Relaxed structures from a DFT study of Bi on Si's site in Si3N4 (P63/m)

They can include metastable forms and reference structures, such as a clean host or a free molecule. Learned potentials proposed many of the starting structures, and made any amorphous part.

A periodic cell (BiN96Si71, charge -1), relaxed in HSE06:
168
Lattice="0 -13.173 0 11.4082 -6.5865 0 -3.8027 6.5865 11.6245" pbc="T T T"
N 1.346 -11.244 0.579
N 8.625 -15.344 0.72
Si 5.397 -14.693 0.721
Si 10.029 -14.327 0.727
N 5.208 -12.967 0.723
N 8.978 -11.19 0.71
Si -0.216 -10.501 0.693
Si 7.389 -10.503 0.725
N 0.006 -8.781 0.724
N 4.828 -8.768 0.728
N 7.614 -8.794 0.738
Si 1.595 -8.096 0.725
Si 9.2 -8.11 0.724
Si 6.236 -7.76 0.74
N 1.382 -6.378 0.724
N 9.009 -6.388 0.717
Si 3.583 -3.912 0.747
N 1.023 -2.17 0.714
N 3.803 -2.196 0.706
Si 2.427 -1.145 0.708
N 5.161 -4.63 0.789
Si 2.19 -11.622 2.034
N 10.266 -17.507 2.103
N 3.798 -10.971 2.139
Si 7.822 -15.857 2.169
N 6.252 -15.136 2.161
N 2.401 -13.374 2.172
N 9.96 -13.353 2.162
Si 5.175 -12.017 2.179
Si 9.819 -11.631 2.157
N 6.588 -10.998 2.18
Si 4.008 -9.25 2.183
N 10.044 -8.55 2.174
N 2.453 -8.488 2.169
N 6.225 -6.805 2.187
Si 1.376 -5.441 2.183
Si 8.951 -5.43 2.162
Si 6.006 -5.089 2.215
N 0.004 -4.389 2.157
N 2.784 -4.439 2.191
N 7.576 -4.396 2.196
Si 0.217 -2.676 2.164
N 1.254 -10.867 3.164
Si -0.298 -10.376 3.517
N 3.87 -2.286 3.524
N 8.613 -15.343 3.629
Si 5.414 -14.706 3.616
Si 9.974 -14.264 3.63
N 5.236 -12.98 3.621
N 9.005 -11.156 3.604
Si 7.409 -10.493 3.622
N 7.626 -8.778 3.635
N -0.06 -8.681 3.634
N 4.825 -8.733 3.628
Si 1.573 -8.115 3.626
Si 9.217 -8.096 3.632
Si 6.242 -7.747 3.64
N 1.405 -6.378 3.64
N 9.05 -6.366 3.628
Si 3.617 -3.968 3.635
N 1.035 -2.197 3.607
Si 2.495 -1.257 3.59
N 5.187 -4.679 3.669
Si 5.215 -12.024 5.081
Bi 1.909 -11.702 5.088
N 6.647 -11.026 5.074
N 3.931 -10.932 5.088
Si 4.033 -9.25 5.088
N 2.41 -8.583 5.085
N 6.24 -6.809 5.096
N -1.491 -6.734 5.074
Si 1.384 -5.432 5.087
Si 9.044 -5.412 5.086
Si 6.05 -5.095 5.103
Si -1.589 -5.015 5.065
N 0.013 -4.379 5.077
N 2.796 -4.42 5.095
N 7.635 -4.397 5.091
Si 0.245 -2.666 5.083
Si 7.813 -2.679 5.082
N 6.227 -1.986 5.083
N -1.343 -1.949 5.085
N 2.666 -0.544 5.083
N -0.958 2.215 5.084
N 8.613 -15.343 6.534
N 5.237 -12.98 6.541
N 9.004 -11.156 6.522
Si 7.408 -10.491 6.526
N 7.625 -8.776 6.542
N -0.059 -8.682 6.521
N 4.825 -8.731 6.549
Si 1.574 -8.116 6.544
Si 9.217 -8.096 6.539
Si -1.433 -7.679 6.519
N 1.408 -6.378 6.534
N 9.046 -6.366 6.543
N 5.188 -4.678 6.54
Si 6.24 -7.745 6.551
Si 3.617 -3.968 6.556
N 3.869 -2.284 6.649
N 1.034 -2.197 6.56
Si 5.413 -1.532 6.55
Si 2.493 -1.257 6.575
Si -0.298 -10.375 6.651
N 1.254 -10.86 7.014
Si 5.175 -12.015 7.983
N 3.798 -10.97 8.037
N 6.582 -10.992 7.967
Si 4.01 -9.249 7.994
N 2.456 -8.487 8
N -1.441 -6.77 7.984
N 6.218 -6.8 8.007
Si 1.379 -5.443 7.991
Si 6.002 -5.084 8.002
Si -1.587 -5.047 7.962
N 0.007 -4.392 7.991
N 2.789 -4.442 8.003
N 7.573 -4.393 7.99
Si 0.216 -2.677 8.002
Si 7.821 -2.683 7.995
N -1.364 -1.961 7.997
N 6.25 -1.964 8.005
N 2.4 -0.2 7.994
Si -2.461 1.158 8.01
Si 2.19 1.552 8.139
N -1.144 2.25 8.062
Si 7.386 -10.498 9.42
N 0.012 -8.789 9.425
N 7.61 -8.785 9.445
Si 1.597 -8.1 9.444
Si -1.371 -7.751 9.42
N 1.388 -6.381 9.45
N -2.433 -4.602 9.39
N 5.165 -4.624 9.446
Si 3.584 -3.911 9.449
Si -2.209 -1.52 9.448
Si 5.395 -1.519 9.445
N 5.209 0.206 9.439
N -2.782 4.416 9.441
N 4.826 -8.763 9.451
Si 6.229 -7.748 9.455
N 1.025 -2.174 9.453
N 3.802 -2.195 9.467
Si 2.425 -1.145 9.456
N -2.406 0.203 9.455
Si -0.215 2.667 9.471
N 1.346 1.923 9.595
Si -1.592 -5.081 10.811
Si 5.178 -12.018 10.89
N 3.796 -10.981 10.933
N 6.569 -10.988 10.862
Si 4.014 -9.265 10.899
N 2.432 -8.553 10.895
N -1.389 -6.802 10.863
N 6.198 -6.79 10.899
Si 1.37 -5.432 10.896
Si 6.011 -5.065 10.891
N -0.006 -4.39 10.872
N 2.776 -4.413 10.9
N 7.597 -4.384 10.886
Si 0.213 -2.675 10.902
Si 7.82 -2.67 10.889
N -1.367 -1.958 10.898
N 6.234 -1.967 10.896
N 2.415 -0.219 10.928
Si -2.432 1.161 10.904
N -1.038 2.186 10.927
Si 2.21 1.5 10.989

A periodic cell (BiN96Si71, charge -1), relaxed in HSE06:
168
Lattice="0 -13.173 0 11.4082 -6.5865 0 -3.8027 6.5865 11.6245" pbc="T T T"
N 8.635 -15.399 0.727
Si 5.325 -14.717 0.727
Si 9.998 -14.348 0.727
N 5.246 -12.951 0.726
N 8.978 -11.219 0.723
N 1.456 -11.062 0.726
Si -0.199 -10.454 0.726
Si 7.396 -10.51 0.724
N -0.001 -8.759 0.725
N 7.601 -8.795 0.726
N 4.829 -8.709 0.727
Si 1.604 -8.112 0.727
Si 9.185 -8.145 0.724
Si 6.246 -7.72 0.726
N 1.42 -6.402 0.726
N 9.006 -6.402 0.725
N 5.158 -4.71 0.728
Si 3.592 -3.843 0.727
N 0.943 -2.466 0.724
N 3.866 -2.246 0.726
Bi 0.794 -0.339 0.725
N 10.426 -17.614 2.173
Si 7.801 -15.848 2.183
N 6.258 -15.107 2.187
N 9.939 -13.417 2.177
Si 5.203 -12.022 2.168
Si 9.783 -11.706 2.183
Si 2.276 -11.521 2.248
N 6.601 -10.991 2.182
N 3.866 -10.922 2.193
Si 4.043 -9.214 2.185
N 2.437 -8.554 2.187
N 10.039 -8.585 2.182
N 6.236 -6.796 2.194
Si 1.407 -5.468 2.187
Si 8.98 -5.433 2.176
Si 6.004 -5.072 2.171
N -0.03 -4.51 2.23
N 2.779 -4.437 2.184
N 7.606 -4.396 2.182
Si 0.19 -2.828 2.192
N 2.264 -13.218 2.286
N 8.632 -15.379 3.641
Si 5.384 -14.69 3.615
Si 10.008 -14.336 3.639
N 5.205 -12.958 3.63
N 8.97 -11.214 3.632
Si -0.211 -10.475 3.646
Si 7.395 -10.497 3.635
N -0.012 -8.766 3.625
N 7.617 -8.783 3.646
N 4.83 -8.733 3.648
Si 1.593 -8.119 3.646
Si 9.207 -8.11 3.635
Si 6.244 -7.734 3.644
N 1.422 -6.401 3.649
N 9.031 -6.383 3.629
N 5.173 -4.609 3.63
Si 3.58 -3.892 3.611
N 1.01 -2.211 3.608
N 3.786 -2.172 3.64
Si 2.396 -1.132 3.584
N 1.408 -11.058 3.68
Si 5.18 -12.017 5.081
Si 2.207 -11.642 5.102
N 3.805 -10.973 5.096
N 6.581 -10.99 5.086
Si 4.015 -9.256 5.092
N 2.434 -8.551 5.1
N -1.422 -6.793 5.084
N 6.207 -6.785 5.094
Si 1.388 -5.434 5.087
Si 8.987 -5.43 5.084
Si -1.589 -5.069 5.08
Si 6.007 -5.059 5.08
N 0.002 -4.395 5.09
N 2.784 -4.406 5.081
N 7.603 -4.395 5.085
Si 0.222 -2.679 5.078
Si 7.809 -2.679 5.087
N -1.367 -1.971 5.085
N 6.227 -1.967 5.079
N 2.362 -0.199 5.082
N -1.015 2.174 5.089
N 8.623 -15.355 6.537
N 5.216 -12.966 6.537
N 8.98 -11.195 6.523
Si -0.213 -10.491 6.549
Si 7.396 -10.495 6.535
N -0.004 -8.775 6.532
N 4.823 -8.76 6.544
N 7.608 -8.779 6.543
Si 1.59 -8.103 6.549
Si 9.203 -8.105 6.535
Si -1.389 -7.737 6.546
Si 6.225 -7.739 6.542
N 1.409 -6.378 6.544
N 9.019 -6.381 6.534
N 5.174 -4.612 6.536
Si 3.587 -3.904 6.53
N 1.024 -2.176 6.533
N 3.802 -2.188 6.54
Si 5.395 -1.52 6.531
Si 2.421 -1.144 6.526
N 1.372 -11.194 6.555
Si 5.182 -12.018 7.989
N 3.802 -10.98 7.992
N 6.59 -11 7.989
Si 4.005 -9.263 7.993
N 2.424 -8.552 8
N -1.445 -6.788 7.99
N 6.187 -6.791 7.994
Si 1.379 -5.43 7.995
Si -1.594 -5.058 7.977
Si 6.014 -5.065 7.986
N 0.002 -4.387 7.985
N 2.78 -4.404 7.986
N 7.606 -4.396 7.981
Si 0.217 -2.672 7.984
Si 7.824 -2.679 7.994
N -1.366 -1.965 7.981
N 6.236 -1.972 7.984
N 2.405 -0.198 7.985
Si -2.415 1.154 7.991
Si 2.205 1.526 8.005
N -1.02 2.182 7.997
Si 7.395 -10.475 9.432
N -0.018 -8.758 9.435
N 4.829 -8.791 9.438
N 7.594 -8.765 9.449
Si 6.206 -7.748 9.44
N 1.401 -6.371 9.447
N 5.167 -4.628 9.437
N -2.395 -4.471 9.397
Si 3.592 -3.91 9.436
N 3.814 -2.197 9.433
N 1.029 -2.148 9.43
Si -2.209 -1.533 9.433
Si 5.404 -1.525 9.436
Si 2.442 -1.147 9.432
N -2.381 0.185 9.428
N 5.229 0.203 9.445
Si 1.581 -8.103 9.464
Si -1.409 -7.72 9.49
N 1.371 1.979 9.453
Si -0.223 2.695 9.468
N -2.795 4.375 9.464
N -1.54 -6.632 10.787
Si -1.526 -4.935 10.829
N 7.576 -4.51 10.843
Si 5.177 -12.02 10.898
N 3.803 -10.983 10.895
N 6.623 -11.027 10.904
Si 3.998 -9.261 10.896
N 2.455 -8.52 10.891
N 6.137 -6.829 10.9
Si 1.4 -5.436 10.909
Si 5.98 -5.118 10.888
N 2.799 -4.405 10.891
N 0.063 -4.336 10.886
Si 7.795 -2.828 10.881
Si 0.242 -2.628 10.893
N -1.365 -1.968 10.892
N 6.236 -1.998 10.89
N 2.433 -0.21 10.884
Si -2.396 1.119 10.89
Si 2.201 1.514 10.91
N -1.024 2.149 10.894

A periodic cell (BiN96Si71, charge -2, net moment 1 μB), relaxed in HSE06:
168
Lattice="0 -13.173 0 11.4082 -6.5865 0 -3.8027 6.5865 11.6245" pbc="T T T"
N 8.635 -15.387 0.73
Si 5.33 -14.713 0.729
Si 9.999 -14.336 0.73
N 5.264 -12.951 0.73
N 8.969 -11.223 0.728
N 1.45 -11.067 0.729
Si 7.382 -10.521 0.728
Si -0.193 -10.441 0.73
N 7.575 -8.803 0.73
N 0.001 -8.745 0.728
N 4.813 -8.69 0.729
Si 9.16 -8.171 0.727
Si 1.602 -8.096 0.729
Si 6.235 -7.718 0.728
N 1.409 -6.386 0.728
N 9.005 -6.414 0.728
N 5.16 -4.728 0.729
Si 3.598 -3.853 0.727
N 0.928 -2.443 0.727
N 3.889 -2.267 0.727
Bi 0.612 -0.296 0.728
N 10.402 -17.575 2.172
Si 7.806 -15.847 2.186
N 6.265 -15.107 2.192
N 9.945 -13.405 2.183
Si 5.182 -12.025 2.174
Si 9.787 -11.688 2.189
Si 2.286 -11.569 2.236
N 6.592 -10.993 2.19
N 3.863 -10.907 2.193
Si 4.034 -9.208 2.185
N 9.988 -8.639 2.188
N 2.435 -8.535 2.188
N 6.239 -6.797 2.199
Si 1.398 -5.452 2.19
Si 8.988 -5.434 2.177
Si 6.008 -5.074 2.173
N -0.029 -4.487 2.241
N 2.784 -4.442 2.187
N 7.609 -4.398 2.183
Si 0.192 -2.788 2.191
N 2.416 -13.227 2.272
N 8.633 -15.374 3.645
Si 5.389 -14.69 3.619
Si 10.011 -14.331 3.642
N 5.228 -12.958 3.642
N 8.965 -11.218 3.643
Si -0.205 -10.476 3.641
Si 7.389 -10.5 3.64
N -0.009 -8.764 3.629
Si 1.591 -8.111 3.646
Si 9.198 -8.119 3.636
Si 6.239 -7.734 3.648
N 9.033 -6.386 3.629
N 5.176 -4.613 3.631
Si 3.583 -3.89 3.612
N 1.018 -2.196 3.613
Si 2.418 -1.114 3.558
N 1.403 -11.078 3.668
N 7.605 -8.785 3.66
N 4.823 -8.726 3.65
N 1.415 -6.394 3.651
N 3.797 -2.18 3.654
Si 5.182 -12.018 5.087
Si 2.207 -11.653 5.09
N 3.805 -10.974 5.097
N 6.58 -10.986 5.097
Si 4.014 -9.259 5.092
N 2.434 -8.548 5.099
N -1.419 -6.792 5.089
N 6.207 -6.783 5.098
Si 1.386 -5.43 5.089
Si 8.992 -5.431 5.083
Si -1.589 -5.066 5.089
Si 6.01 -5.057 5.081
N 0.001 -4.39 5.097
N 2.787 -4.409 5.083
N 7.607 -4.395 5.085
Si 0.227 -2.671 5.074
Si 7.813 -2.678 5.092
N -1.369 -1.972 5.087
N 6.232 -1.969 5.086
N 2.369 -0.204 5.087
N -1.013 2.174 5.087
N 8.625 -15.355 6.541
N 5.221 -12.966 6.544
N 8.981 -11.197 6.535
Si -0.208 -10.493 6.547
Si 7.398 -10.495 6.544
N -0.002 -8.777 6.529
N 4.824 -8.76 6.544
N 7.609 -8.777 6.549
Si 1.59 -8.104 6.549
Si 9.204 -8.105 6.537
Si 6.226 -7.738 6.545
N 1.41 -6.378 6.544
N 9.02 -6.379 6.534
N 5.175 -4.611 6.537
Si 3.587 -3.903 6.531
N 1.023 -2.176 6.537
N 3.804 -2.189 6.544
Si 5.397 -1.522 6.536
Si 2.421 -1.145 6.524
N 1.377 -11.194 6.55
Si -1.387 -7.736 6.553
Si 5.188 -12.02 7.997
N 3.806 -10.98 7.995
N 6.59 -10.997 7.998
Si 4.008 -9.263 7.995
N 2.429 -8.553 7.997
N -1.437 -6.793 7.99
N 6.189 -6.788 7.995
Si 1.379 -5.431 7.998
Si -1.595 -5.069 7.995
Si 6.015 -5.061 7.989
N 0.001 -4.389 7.992
N 2.778 -4.402 7.984
N 7.607 -4.39 7.98
Si 0.215 -2.674 7.987
Si 7.831 -2.67 8.005
N -1.367 -1.963 7.984
N 6.235 -1.974 7.989
N 2.405 -0.197 7.985
Si -2.415 1.158 7.991
Si 2.208 1.526 8.001
N -1.015 2.177 7.995
Si 7.4 -10.476 9.445
N -0.006 -8.767 9.425
N 4.831 -8.785 9.439
Si 6.209 -7.744 9.444
N 1.424 -6.372 9.443
N 5.161 -4.631 9.435
N -2.401 -4.492 9.415
Si 3.585 -3.913 9.44
N 3.802 -2.199 9.426
N 1.021 -2.141 9.431
Si -2.21 -1.525 9.437
Si 5.395 -1.533 9.442
Si 2.437 -1.147 9.431
N -2.388 0.192 9.428
N 7.596 -8.763 9.45
Si 1.586 -8.103 9.465
Si -1.385 -7.702 9.52
N 5.232 0.2 9.451
N 1.375 1.974 9.452
Si -0.218 2.696 9.467
N -2.786 4.389 9.465
N -1.387 -6.641 10.807
Si -1.516 -4.983 10.847
N 7.576 -4.487 10.838
Si 5.186 -12.021 10.903
N 3.807 -10.984 10.899
N 6.599 -10.987 10.911
Si 4.003 -9.26 10.899
N 2.462 -8.52 10.891
N 6.142 -6.818 10.901
Si 1.379 -5.439 10.91
Si 5.984 -5.101 10.891
N 2.789 -4.408 10.891
N 0.06 -4.321 10.893
Si 7.797 -2.788 10.888
Si 0.233 -2.622 10.896
N 6.185 -2.053 10.891
N -1.367 -1.948 10.894
N 2.436 -0.211 10.883
Si -2.405 1.134 10.89
Si 2.205 1.512 10.909
N -1.018 2.144 10.892
